Relaxed crystal structures

SnF2 (Fdd2), relaxed in r2SCAN:
{"group": "Fdd2", "cell": {"a": 11.439, "b": 8.316, "c": 4.706}, "sites": [["Sn", "8a", 0, 0, 0], ["F", "16b", 0.0603, 0.1487, 0.3259]]}

SnF2 (Ama2), relaxed in r2SCAN:
{"group": "Ama2", "cell": {"a": 5.77, "b": 7.583, "c": 4.953}, "sites": [["Sn", "4b", 0.25, 0.1485, 0], ["F", "4a", 0, 0, 0.2324], ["F", "4b", 0.25, 0.3124, 0.3344]]}

SnF2 (Pna21), relaxed in r2SCAN:
{"group": "Pna2_1", "cell": {"a": 5.761, "b": 7.9, "c": 4.739}, "sites": [["Sn", "4a", 0.232, 0.8934, 0], ["F", "4a", 0.0087, 0.7375, 0.2465], ["F", "4a", 0.1851, 0.0549, 0.3416]]}

SnPO3F (Cc), relaxed in r2SCAN:
{"group": "Cc", "cell": {"a": 7.421, "b": 7.46, "c": 7.386, "beta": 88.23}, "sites": [["Sn", "4a", 0.5375, 0.2903, 0.0375], ["P", "4a", -0.0003, 0.2422, -0.0075], ["O", "4a", 0.8169, 0.3293, -0.0219], ["O", "4a", 0.0011, 0.0695, 0.1008], ["O", "4a", 0.1053, 0.2322, 0.8144], ["F", "4a", 0.1114, 0.3766, 0.1098]]}

SnPO3F (Cc), relaxed in PBEsol:
{"group": "Cc", "cell": {"a": 7.426, "b": 7.498, "c": 7.331, "beta": 88.08}, "sites": [["Sn", "4a", 0.5375, 0.2951, 0.0375], ["P", "4a", 0.0011, 0.2435, 0.9922], ["O", "4a", 0.8172, 0.3274, 0.9674], ["O", "4a", 0.0021, 0.0742, 0.1076], ["O", "4a", 0.1139, 0.2298, 0.8155], ["F", "4a", 0.1069, 0.3835, 0.1109]]}

SnPO3F (P1), relaxed in r2SCAN:
{"group": "P1", "cell": {"a": 5.465, "b": 5.027, "c": 7.47, "alpha": 82.09, "beta": 90.2, "gamma": 87.71}, "sites": [["Sn", "1a", 0.478, 0.597, 0.056], ["Sn", "1a", 0.0248, -0.0747, 0.5157], ["P", "1a", -0.0162, -0.0291, -0.0086], ["P", "1a", 0.4284, 0.3869, 0.5035], ["O", "1a", 0.7246, 0.9157, 1.0518], ["O", "1a", 0.1783, 0.8567, 0.1317], ["O", "1a", 0.0514, -0.0935, 0.8065], ["O", "1a", 0.3799, 0.0919, 0.5036], ["O", "1a", 0.2032, 0.5405, 0.5583], ["O", "1a", 0.556, 0.517, 0.3364], ["F", "1a", 0.9939, 0.2844, -0.0152], ["F", "1a", 0.6244, 0.3927, 0.6565]]}

SnPO3F (Cc), relaxed in PBEsol:
{"group": "Cc", "cell": {"a": 7.483, "b": 7.801, "c": 7.318, "beta": 83.64}, "sites": [["Sn", "4a", 0.068, 0.8064, 0.021], ["P", "4a", -0.0087, 0.2291, -0.0014], ["O", "4a", 0.0922, 0.0774, 0.0691], ["O", "4a", 0.8236, 0.2797, 0.1254], ["O", "4a", 0.9496, 0.2168, 0.8], ["F", "4a", 0.1261, 0.3838, 0.0086]]}

SnPO3F (Cc), relaxed in PBEsol:
{"group": "Cc", "cell": {"a": 5.883, "b": 8.283, "c": 9.033, "beta": 95.43}, "sites": [["Sn", "4a", 0.594, 0.0645, 0.141], ["P", "4a", -0.0466, 0.9089, -0.07], ["O", "4a", 0.8132, 0.0585, -0.0374], ["O", "4a", -0.0091, 0.7999, 0.0657], ["O", "4a", 0.8653, 0.8254, 0.7853], ["F", "4a", 0.1967, -0.0246, 0.9016]]}

SnPO3F (P1), relaxed in PBEsol:
{"group": "P1", "cell": {"a": 5.429, "b": 5.047, "c": 7.399, "alpha": 83.99, "beta": 89.63, "gamma": 87.19}, "sites": [["Sn", "1a", 0.478, 0.597, 0.056], ["Sn", "1a", 0.0352, 0.9223, 0.5199], ["P", "1a", 0.9873, 0.9672, 1.0039], ["P", "1a", 0.4375, 0.3784, 0.5028], ["O", "1a", 0.7192, 0.9227, 0.054], ["O", "1a", 0.1717, 0.8498, 0.1518], ["O", "1a", 0.0737, 0.8969, 0.819], ["O", "1a", 0.3973, 0.0811, 0.5049], ["O", "1a", 0.202, 0.5301, 0.5539], ["O", "1a", 0.5715, 0.501, 0.3355], ["F", "1a", 1.0016, 0.2804, 1.0031], ["F", "1a", 0.6284, 0.3988, 0.6603]]}
